Relaxed crystal structures

InGaSeS2 (Cmc21), relaxed in r2SCAN+rVV10:
{"group": "Cmc2_1", "cell": {"a": 3.846, "b": 19.529, "c": 6.216}, "sites": [["In", "4a", 0, 0.1689, 0], ["Ga", "4a", 0, 0.3826, 0.0529], ["Se", "4a", 0, 0.0609, 0.7097], ["S", "4a", 0, 0.2794, 0.2396], ["S", "4a", 0, 0.3914, 0.6948]]}

Na2PtSe2 (Cmc21), relaxed in r2SCAN+rVV10:
{"group": "Cmc2_1", "cell": {"a": 3.697, "b": 10.658, "c": 11.193}, "sites": [["Na", "4a", 0, 0.9392, 0.147], ["Na", "4a", 0, 0.3264, 0.8755], ["Pt", "4a", 0, 0.6379, 0.0296], ["Se", "4a", 0, 0.2244, 0.1519], ["Se", "4a", 0, 0.0513, 0.9074]]}

Na2PdSe2 (Cmc21), relaxed in r2SCAN+rVV10:
{"group": "Cmc2_1", "cell": {"a": 3.697, "b": 10.62, "c": 11.221}, "sites": [["Na", "4a", 0, 0.9375, 0.147], ["Na", "4a", 0, 0.3251, 0.868], ["Pd", "4a", 0, 0.6363, 0.0266], ["Se", "4a", 0, 0.2239, 0.1488], ["Se", "4a", 0, 0.0471, 0.9059]]}

Tl2PdSe2 (Cmc21), relaxed in r2SCAN+rVV10:
{"group": "Cmc2_1", "cell": {"a": 3.686, "b": 11.816, "c": 12.164}, "sites": [["Tl", "4a", 0, 0.9472, 0.16], ["Tl", "4a", 0, 0.3307, 0.8704], ["Pd", "4a", 0, 0.649, 0.0326], ["Se", "4a", 0, 0.2319, 0.1437], ["Se", "4a", 0, 0.066, 0.9218]]}

Ag2CdSe2 (Cmc21), relaxed in r2SCAN+rVV10:
{"group": "Cmc2_1", "cell": {"a": 4.35, "b": 17.036, "c": 7.219}, "sites": [["Ag", "4a", 0, 0.6022, 0.541], ["Ag", "4a", 0, 0.202, 0.4192], ["Cd", "4a", 0, 0.0922, 0.0159], ["Se", "4a", 0, 0.6544, 0.8769], ["Se", "4a", 0, 0.0561, 0.3675]]}

BiInSe3 (Cmc21), relaxed in r2SCAN+rVV10:
{"group": "Cmc2_1", "cell": {"a": 4.185, "b": 21.106, "c": 6.815}, "sites": [["Bi", "4a", 0, 0.1615, 0], ["In", "4a", 0, 0.3868, 0.0565], ["Se", "4a", 0, 0.0588, 0.7227], ["Se", "4a", 0, 0.2792, 0.2462], ["Se", "4a", 0, 0.4107, 0.6891]]}

KAgHgSe2 (Cmc21), relaxed in r2SCAN+rVV10:
{"group": "Cmc2_1", "cell": {"a": 4.614, "b": 16.278, "c": 7.33}, "sites": [["K", "4a", 0, 0.583, 0.21], ["Ag", "4a", 0, 0.207, -0.0056], ["Hg", "4a", 0, 0.1267, 0.6183], ["Se", "4a", 0, 0.2296, 0.3676], ["Se", "4a", 0, 0.0428, 0.8978]]}

KAgHgTeSe (Cmc21), relaxed in r2SCAN+rVV10:
{"group": "Cmc2_1", "cell": {"a": 4.755, "b": 16.738, "c": 7.535}, "sites": [["K", "4a", 0, 0.5757, 0.205], ["Ag", "4a", 0, 0.1982, 0.9972], ["Hg", "4a", 0, 0.1213, 0.6272], ["Te", "4a", 0, 0.2302, 0.3705], ["Se", "4a", 0, 0.0395, 0.9019]]}

TlAgHgTeSe (Cmc21), relaxed in r2SCAN+rVV10:
{"group": "Cmc2_1", "cell": {"a": 4.666, "b": 16.817, "c": 7.469}, "sites": [["Tl", "4a", 0, 0.5788, 0.205], ["Ag", "4a", 0, 0.1916, 1.0184], ["Hg", "4a", 0, 0.1226, 0.6368], ["Te", "4a", 0, 0.2334, 0.3843], ["Se", "4a", 0, 0.0359, 0.9078]]}

TlAgHgTe2 (Cmc21), relaxed in r2SCAN+rVV10:
{"group": "Cmc2_1", "cell": {"a": 4.76, "b": 17.467, "c": 7.551}, "sites": [["Tl", "4a", 0, 0.5895, 0.21], ["Ag", "4a", 0, 0.1955, 0.0135], ["Hg", "4a", 0, 0.129, 0.6252], ["Te", "4a", 0, 0.2379, 0.3771], ["Te", "4a", 0, 0.0365, 0.9059]]}

AgPbAuTeSe (Cmc21), relaxed in r2SCAN+rVV10:
{"group": "Cmc2_1", "cell": {"a": 4.227, "b": 17.511, "c": 7.231}, "sites": [["Pb", "4a", 0, 0.5729, 0.225], ["Ag", "4a", 0, 0.1917, -0.0251], ["Au", "4a", 0, 0.118, 0.6302], ["Te", "4a", 0, 0.2135, 0.3561], ["Se", "4a", 0, 0.0347, 0.905]]}
